Relaxed structures from a DFT study of Ru substituting for Si at the (131) twin boundary in C54 TiSi2

They can include metastable forms and reference structures, such as a clean host or a free molecule. Learned potentials proposed many of the starting structures, and made any amorphous part.

A slab (RuSi95Ti48), relaxed in r2SCAN with the first 24 atoms held:
144
Lattice="6.2638 7.4844 0 -3.5063 7.4844 0 0 0 38.73" pbc="T T F"
Si 1.315 4.378 17.936
Si 2.694 11.862 17.936
Ti 0.093 6.913 18.009
Ti 4.978 6.913 18.009
Si -1.007 9.375 18.069
Si 3.877 9.375 18.069
Si -2.359 6.437 18.291
Si 2.526 6.437 18.291
Si 0.026 1.689 18.4
Si 1.405 9.173 18.4
Ti -1.11 4.064 18.481
Ti 0.269 11.548 18.481
Ti 1.395 2.971 20.236
Si 0.334 5.364 20.227
Ti 2.774 10.455 20.236
Si 1.713 12.848 20.227
Si -0.907 8.068 20.274
Si 3.978 8.069 20.274
Si 0.205 0.783 20.758
Ti -2.143 5.876 20.789
Ti 2.742 5.876 20.789
Si 1.584 8.267 20.758
Si -1.062 3.403 20.951
Si 0.317 10.887 20.951
Si 1.092 1.937 6.495
Ti -0.034 4.477 6.539
Si -1.268 6.99 6.534
Si 3.617 6.99 6.533
Si 2.471 9.421 6.495
Ti 1.345 11.961 6.539
Si 1.172 6.693 7.026
Si 2.551 14.177 7.026
Si 2.394 4.013 7.105
Ti 0.053 9.143 7.096
Ti 4.938 9.143 7.096
Si 3.773 11.497 7.105
Si -1.223 5.55 8.695
Si 3.662 5.55 8.695
Si -0.027 2.969 8.813
Ti -2.409 7.977 8.791
Ti 2.476 7.977 8.791
Si 1.352 10.453 8.813
Ti 1.215 5.131 9.306
Si -1.108 10.136 9.293
Si 3.777 10.136 9.293
Ti 2.594 12.616 9.306
Si 0.037 7.599 9.369
Si 4.922 7.599 9.37
Si -0.063 1.496 11.052
Ti -1.228 3.974 11.074
Si -2.404 6.455 11.096
Si 2.481 6.455 11.096
Si 1.316 8.98 11.052
Ti 0.151 11.458 11.074
Si 0.041 6.116 11.611
Si 4.926 6.116 11.611
Ti -1.122 8.592 11.649
Ti 3.763 8.592 11.649
Si 1.215 3.589 11.653
Si 2.593 11.074 11.654
Si 2.489 4.988 13.308
Si 3.868 12.473 13.308
Ti 1.314 7.463 13.361
Ti 6.199 7.463 13.362
Si 0.149 9.936 13.394
Si 5.034 9.936 13.394
Si 1.216 2.111 13.899
Ti 0.05 4.592 13.931
Si 2.595 9.595 13.899
Ti 1.429 12.076 13.931
Si -1.128 7.068 13.966
Si 3.757 7.067 13.967
Ti 2.49 3.461 15.627
Si 0.143 8.468 15.632
Si 5.027 8.468 15.632
Ti 3.869 10.946 15.626
Si 1.338 5.949 15.657
Si 2.718 13.433 15.657
Si 0.044 3.076 16.224
Si -1.095 5.591 16.16
Si 3.789 5.59 16.16
Si 1.423 10.56 16.224
Ti -2.293 8.087 16.256
Ti 2.591 8.087 16.256
Ti 0.248 6.983 22.459
Ti 5.131 6.982 22.453
Si -0.929 9.442 22.495
Si 3.955 9.443 22.497
Si 1.448 4.511 22.566
Si 2.825 11.995 22.561
Ti 0.142 2.384 23.064
Si -1.002 4.839 23.06
Si 3.885 4.843 23.062
Si -2.201 7.374 23.119
Si 2.685 7.379 23.125
Ti 1.52 9.867 23.064
Ti 2.599 3.519 24.811
Si 1.426 5.989 24.787
Si 0.266 8.523 24.84
Ti 3.976 11.012 24.827
Si 2.794 13.482 24.791
Si 5.151 8.536 24.853
Si -2.181 8.861 25.336
Si 2.703 8.867 25.345
Si 0.158 3.907 25.414
Ti -1.024 6.38 25.363
Ti 3.863 6.396 25.386
Si 1.531 11.395 25.415
Si 0.254 9.987 27.047
Si -1.132 2.513 27.075
Si -2.289 5.046 27.125
Si 2.594 5.037 27.119
Ti -3.467 7.518 27.073
Ti 1.436 7.526 27.083
Si 0.145 5.392 27.636
Ti 1.31 2.904 27.693
Si -1.02 7.911 27.67
Si 3.875 7.918 27.731
Ti 2.695 10.39 27.698
Si 1.523 12.885 27.654
Si -2.31 6.562 29.339
Si -0.021 1.53 29.392
Ti -1.088 4.084 29.437
Si 2.602 6.53 29.362
Ti 0.315 11.475 29.377
Si 1.418 9.048 29.46
Si -1.093 9.327 29.817
Si 1.405 4.487 29.898
Ti 0.152 6.944 29.903
Si 3.883 9.419 30.041
Si 2.748 11.993 29.974
Ti 4.99 6.867 30.104
Si 3.249 5.354 31.645
Si -1.36 5.746 31.634
Ti -2.383 8 31.637
Si 1.66 10.635 31.602
Ti 2.434 7.995 31.706
Ru 0.792 4.944 32.074
Ti -0.684 10.117 32.181
Ti 4.076 10.962 32.213
Si 2.584 13.242 32.242
Si 4.9 8.48 32.278
Si 0.037 7.482 32.529
Si 0.297 2.732 32.596

A slab (RuSi95Ti48), relaxed in r2SCAN with the first 24 atoms held:
144
Lattice="6.2638 7.4844 0 -3.5063 7.4844 0 0 0 38.73" pbc="T T F"
Si 1.315 4.378 17.936
Si 2.694 11.862 17.936
Ti 0.093 6.913 18.009
Ti 4.978 6.913 18.009
Si -1.007 9.375 18.069
Si 3.877 9.375 18.069
Si -2.359 6.437 18.291
Si 2.526 6.437 18.291
Si 0.026 1.689 18.4
Si 1.405 9.173 18.4
Ti -1.11 4.064 18.481
Ti 0.269 11.548 18.481
Ti 1.395 2.971 20.236
Si 0.334 5.364 20.227
Ti 2.774 10.455 20.236
Si 1.713 12.848 20.227
Si -0.907 8.068 20.274
Si 3.978 8.069 20.274
Si 0.205 0.783 20.758
Ti -2.143 5.876 20.789
Ti 2.742 5.876 20.789
Si 1.584 8.267 20.758
Si -1.062 3.403 20.951
Si 0.317 10.887 20.951
Si 1.092 1.936 6.496
Ti -0.035 4.476 6.539
Si -1.268 6.989 6.534
Si 3.617 6.989 6.534
Si 2.471 9.42 6.496
Ti 1.344 11.96 6.539
Si 1.172 6.692 7.026
Si 2.551 14.176 7.026
Si 2.393 4.011 7.105
Ti 0.052 9.141 7.096
Ti 4.937 9.142 7.096
Si 3.772 11.496 7.105
Si -1.224 5.549 8.695
Si 3.661 5.549 8.695
Si -0.027 2.968 8.813
Ti -2.41 7.976 8.791
Ti 2.475 7.976 8.791
Si 1.351 10.452 8.813
Ti 1.215 5.13 9.306
Si -1.109 10.135 9.293
Si 3.776 10.135 9.293
Ti 2.593 12.615 9.306
Si 0.037 7.598 9.37
Si 4.922 7.598 9.37
Si -0.064 1.495 11.052
Ti -1.228 3.973 11.074
Si -2.404 6.454 11.096
Si 2.481 6.454 11.096
Si 1.315 8.979 11.052
Ti 0.151 11.458 11.074
Si 0.041 6.115 11.611
Si 4.926 6.115 11.611
Ti -1.123 8.591 11.649
Ti 3.762 8.591 11.649
Si 1.214 3.588 11.654
Si 2.593 11.073 11.653
Si 2.489 4.988 13.308
Si 3.868 12.472 13.308
Ti 1.314 7.462 13.361
Ti 6.199 7.462 13.361
Si 0.149 9.935 13.394
Si 5.034 9.935 13.394
Si 1.216 2.11 13.899
Ti 0.05 4.591 13.931
Si 2.594 9.594 13.899
Ti 1.429 12.076 13.931
Si -1.128 7.067 13.967
Si 3.757 7.067 13.967
Ti 2.49 3.461 15.626
Si 0.142 8.468 15.631
Si 5.027 8.467 15.632
Ti 3.869 10.945 15.626
Si 1.339 5.949 15.657
Si 2.717 13.434 15.658
Si 0.044 3.076 16.224
Si -1.096 5.59 16.16
Si 3.79 5.59 16.16
Si 1.422 10.56 16.224
Ti -2.293 8.087 16.256
Ti 2.591 8.087 16.256
Ti 0.245 6.981 22.453
Ti 5.13 6.981 22.454
Si -0.931 9.441 22.497
Si 3.955 9.44 22.496
Si 1.445 4.51 22.561
Si 2.824 11.994 22.564
Ti 0.141 2.383 23.064
Si -1.002 4.84 23.06
Si 3.882 4.839 23.06
Si -2.203 7.375 23.122
Si 2.683 7.37 23.117
Ti 1.52 9.866 23.058
Ti 2.592 3.528 24.825
Si 1.417 6.004 24.8
Si 0.263 8.533 24.843
Si 5.151 8.521 24.837
Ti 3.973 11.005 24.817
Si 2.799 13.477 24.789
Si -2.185 8.862 25.341
Si 2.705 8.855 25.332
Si 0.15 3.916 25.413
Ti -1.026 6.397 25.377
Ti 3.861 6.387 25.378
Si 1.53 11.397 25.405
Si -1.123 2.495 27.046
Si 0.247 9.994 27.035
Si -2.288 5.042 27.124
Si 2.589 5.046 27.138
Ti -3.453 7.508 27.094
Ti 1.431 7.528 27.093
Si 0.151 5.404 27.647
Ti 2.695 10.376 27.637
Ti 1.306 2.904 27.665
Si -1.016 7.922 27.712
Si 3.869 7.896 27.699
Si 1.538 12.855 27.652
Si 0.02 1.532 29.422
Ti -1.095 4.012 29.378
Si -2.29 6.469 29.379
Si 2.575 6.537 29.393
Si 1.454 9.102 29.429
Ti 0.235 11.552 29.43
Si -1.086 9.428 29.857
Si 3.881 9.359 29.89
Si 2.754 11.832 29.9
Ti 5.03 6.831 29.996
Ti 0.137 7 30.049
Si 1.29 4.529 30.092
Si 0.011 2.891 31.589
Si -1.189 5.526 31.613
Ti 2.611 8.142 31.646
Ti -2.263 8.039 31.66
Ru 1.429 11.481 31.832
Si 0.301 9.167 31.907
Si 3.627 5.91 32.102
Ti 3.837 10.8 32.15
Si 1.22 5.954 32.194
Ti 2.306 3.615 32.284
Si 5.027 8.235 32.298
Si 2.774 13.411 32.402

A slab (RuSi95Ti48), relaxed in r2SCAN with the first 24 atoms held:
144
Lattice="6.2638 7.4844 0 -3.5063 7.4844 0 0 0 38.73" pbc="T T F"
Si 1.315 4.378 17.936
Si 2.694 11.862 17.936
Ti 0.093 6.913 18.009
Ti 4.978 6.913 18.009
Si -1.007 9.375 18.069
Si 3.877 9.375 18.069
Si -2.359 6.437 18.291
Si 2.526 6.437 18.291
Si 0.026 1.689 18.4
Si 1.405 9.173 18.4
Ti -1.11 4.064 18.481
Ti 0.269 11.548 18.481
Ti 1.395 2.971 20.236
Si 0.334 5.364 20.227
Ti 2.774 10.455 20.236
Si 1.713 12.848 20.227
Si -0.907 8.068 20.274
Si 3.978 8.069 20.274
Si 0.205 0.783 20.758
Ti -2.143 5.876 20.789
Ti 2.742 5.876 20.789
Si 1.584 8.267 20.758
Si -1.062 3.403 20.951
Si 0.317 10.887 20.951
Si 1.093 1.936 6.495
Ti -0.033 4.476 6.539
Si -1.267 6.989 6.533
Si 3.618 6.989 6.533
Si 2.472 9.42 6.495
Ti 1.345 11.96 6.539
Si 1.173 6.692 7.026
Si 2.552 14.176 7.026
Si 2.395 4.012 7.105
Ti 0.054 9.142 7.096
Ti 4.938 9.142 7.096
Si 3.774 11.496 7.105
Si -1.223 5.549 8.695
Si 3.662 5.549 8.695
Si -0.026 2.968 8.813
Ti -2.409 7.976 8.791
Ti 2.476 7.976 8.791
Si 1.352 10.453 8.813
Ti 1.216 5.13 9.306
Si -1.108 10.135 9.293
Si 3.777 10.135 9.293
Ti 2.595 12.615 9.306
Si 0.038 7.598 9.37
Si 4.923 7.598 9.37
Si -0.063 1.495 11.052
Ti -1.227 3.973 11.074
Si -2.403 6.454 11.096
Si 2.482 6.454 11.096
Si 1.316 8.98 11.052
Ti 0.152 11.458 11.074
Si 0.042 6.115 11.611
Si 4.927 6.115 11.611
Ti -1.122 8.592 11.649
Ti 3.763 8.592 11.649
Si 1.215 3.589 11.653
Si 2.594 11.073 11.654
Si 2.49 4.988 13.308
Si 3.869 12.472 13.308
Ti 1.314 7.462 13.361
Ti 6.199 7.462 13.361
Si 0.15 9.936 13.394
Si 5.035 9.936 13.394
Si 1.216 2.11 13.899
Ti 0.051 4.592 13.93
Si 2.595 9.594 13.899
Ti 1.429 12.076 13.931
Si -1.127 7.067 13.967
Si 3.758 7.067 13.966
Ti 2.49 3.461 15.626
Si 0.143 8.468 15.632
Si 5.028 8.467 15.632
Ti 3.869 10.946 15.627
Si 1.339 5.949 15.657
Si 2.718 13.433 15.658
Si 0.044 3.076 16.224
Si -1.095 5.591 16.159
Si 3.79 5.59 16.16
Si 1.423 10.56 16.224
Ti -2.293 8.088 16.256
Ti 2.592 8.087 16.256
Ti 0.245 6.984 22.454
Ti 5.132 6.985 22.458
Si -0.934 9.436 22.487
Si 3.957 9.441 22.501
Si 1.445 4.507 22.558
Si 2.823 11.996 22.565
Ti 0.14 2.383 23.071
Si -1.006 4.841 23.064
Si 3.882 4.841 23.053
Si -2.203 7.378 23.134
Si 2.683 7.373 23.119
Ti 1.516 9.864 23.056
Ti 2.593 3.517 24.806
Si 1.417 5.992 24.788
Si 0.261 8.516 24.822
Ti 3.975 11.013 24.827
Si 2.797 13.488 24.798
Si 5.149 8.534 24.86
Si -2.179 8.859 25.348
Si 2.697 8.862 25.328
Si 0.158 3.912 25.412
Ti -1.023 6.385 25.387
Ti 3.856 6.389 25.373
Si 1.526 11.391 25.381
Si 0.246 9.992 27.026
Si -1.108 2.531 27.06
Si 2.586 5.037 27.12
Si -2.289 5.052 27.136
Ti -3.445 7.536 27.104
Ti 1.426 7.506 27.088
Ti 2.696 10.399 27.624
Si 1.516 12.874 27.594
Ti 1.337 2.918 27.708
Si 0.14 5.374 27.663
Si -1.001 7.921 27.733
Si 3.878 7.971 27.711
Si 2.636 6.459 29.214
Si 1.38 9.012 29.25
Si -0.012 1.629 29.437
Si -2.272 6.528 29.406
Ti 0.267 11.461 29.364
Ti -1.106 4.082 29.488
Ti 5.058 6.908 29.84
Si 3.783 9.413 29.918
Si 2.733 11.939 29.854
Ti 0.183 6.903 30.023
Si -1.064 9.31 29.995
Si 1.353 4.451 30.238
Ru 3.08 5.88 31.492
Si 0.003 2.923 31.62
Ti -2.72 7.962 31.672
Ti 1.885 8.816 31.743
Si 1.306 11.453 31.81
Si -1.149 5.708 31.876
Si 4.329 8.183 32.083
Ti 2.48 3.16 32.239
Ti 3.807 10.979 32.161
Si 1.986 13.611 32.422
Si 1.054 6.253 32.577
Si -0.393 8.127 32.59

A slab (RuSi95Ti48), relaxed in r2SCAN with the first 24 atoms held:
144
Lattice="6.2638 7.4844 0 -3.5063 7.4844 0 0 0 38.73" pbc="T T F"
Si 1.315 4.378 17.936
Si 2.694 11.862 17.936
Ti 0.093 6.913 18.009
Ti 4.978 6.913 18.009
Si -1.007 9.375 18.069
Si 3.877 9.375 18.069
Si -2.359 6.437 18.291
Si 2.526 6.437 18.291
Si 0.026 1.689 18.4
Si 1.405 9.173 18.4
Ti -1.11 4.064 18.481
Ti 0.269 11.548 18.481
Ti 1.395 2.971 20.236
Si 0.334 5.364 20.227
Ti 2.774 10.455 20.236
Si 1.713 12.848 20.227
Si -0.907 8.068 20.274
Si 3.978 8.069 20.274
Si 0.205 0.783 20.758
Ti -2.143 5.876 20.789
Ti 2.742 5.876 20.789
Si 1.584 8.267 20.758
Si -1.062 3.403 20.951
Si 0.317 10.887 20.951
Si 1.137 1.759 6.405
Ti 0.028 4.431 6.543
Si -1.105 7.105 6.481
Si 2.543 9.585 6.51
Ti 1.357 12.011 6.607
Si 3.832 6.909 6.699
Ru 2.858 14.224 6.793
Si 1.254 6.638 6.988
Si 3.813 11.672 7.035
Ti 4.994 9.13 7.082
Ti 0.157 9.19 7.107
Si 2.411 3.99 7.159
Si -1.215 5.508 8.736
Ti 2.488 8.005 8.73
Si -0.015 2.951 8.826
Si 3.65 5.515 8.768
Ti -2.415 7.95 8.778
Si 1.387 10.486 8.841
Ti 1.212 5.114 9.31
Si 0.057 7.593 9.341
Si 4.912 7.583 9.344
Si -1.084 10.134 9.296
Si 3.791 10.153 9.298
Ti 2.602 12.635 9.326
Si -0.065 1.504 11.075
Ti -1.215 3.971 11.078
Si -2.398 6.45 11.105
Si 2.484 6.46 11.095
Si 1.327 8.982 11.057
Ti 0.162 11.462 11.087
Si 0.049 6.116 11.602
Si 4.929 6.125 11.611
Ti -1.115 8.59 11.63
Ti 3.77 8.591 11.648
Si 2.604 11.077 11.648
Si 1.225 3.587 11.659
Si 2.494 4.994 13.311
Si 3.871 12.473 13.31
Ti 1.314 7.462 13.36
Ti 6.201 7.461 13.364
Si 0.152 9.931 13.392
Si 5.039 9.938 13.396
Si 1.217 2.109 13.899
Ti 0.054 4.592 13.93
Si 2.601 9.592 13.899
Ti 1.431 12.072 13.931
Si -1.125 7.068 13.961
Si 3.76 7.07 13.966
Ti 2.492 3.462 15.623
Si 0.145 8.465 15.63
Si 5.029 8.465 15.634
Ti 3.87 10.946 15.627
Si 1.339 5.95 15.658
Si 2.718 13.431 15.657
Si 0.046 3.075 16.223
Si -1.094 5.59 16.159
Si 3.79 5.589 16.161
Si 1.424 10.559 16.224
Ti -2.292 8.087 16.253
Ti 2.593 8.088 16.255
Ti 0.248 6.984 22.455
Ti 5.133 6.984 22.455
Si -0.93 9.443 22.499
Si 3.955 9.443 22.5
Si 1.447 4.513 22.566
Si 2.826 11.997 22.566
Ti 0.143 2.384 23.061
Si -1.001 4.842 23.062
Si 3.884 4.842 23.062
Si -2.201 7.377 23.123
Si 2.684 7.376 23.123
Ti 1.522 9.868 23.061
Ti 2.596 3.527 24.825
Si 1.424 5.995 24.793
Si 0.268 8.531 24.842
Si 5.153 8.531 24.842
Ti 3.975 11.011 24.825
Si 2.802 13.479 24.793
Si -2.177 8.865 25.34
Si 2.708 8.865 25.34
Si 0.156 3.911 25.412
Ti -1.019 6.395 25.377
Ti 3.866 6.395 25.377
Si 1.534 11.396 25.412
Si -1.112 2.519 27.073
Si -2.289 5.049 27.126
Si 2.596 5.049 27.126
Ti -3.453 7.525 27.083
Ti 1.432 7.525 27.083
Si 0.267 10.003 27.073
Si 0.152 5.39 27.643
Si 1.531 12.874 27.643
Ti 1.332 2.907 27.66
Si -1.013 7.917 27.689
Si 3.872 7.917 27.689
Ti 2.711 10.392 27.66
Si 0.07 1.585 29.443
Ti -1.111 4.067 29.436
Si -2.29 6.535 29.371
Si 2.595 6.535 29.371
Si 1.449 9.07 29.443
Ti 0.268 11.552 29.436
Ti 0.149 6.91 29.941
Ti 5.034 6.91 29.941
Si -0.975 9.387 29.921
Si 3.91 9.387 29.921
Si 1.336 4.485 30.041
Si 2.715 11.97 30.041
Si 0.07 2.949 31.634
Ti -2.274 8.083 31.646
Ti 2.611 8.083 31.646
Si 1.449 10.433 31.634
Si -1.153 5.637 31.719
Si 3.732 5.637 31.719
Ti 2.527 3.414 32.199
Si 1.289 5.929 32.207
Si 0.145 8.351 32.239
Si 5.03 8.351 32.239
Ti 3.906 10.898 32.199
Si 2.668 13.414 32.207
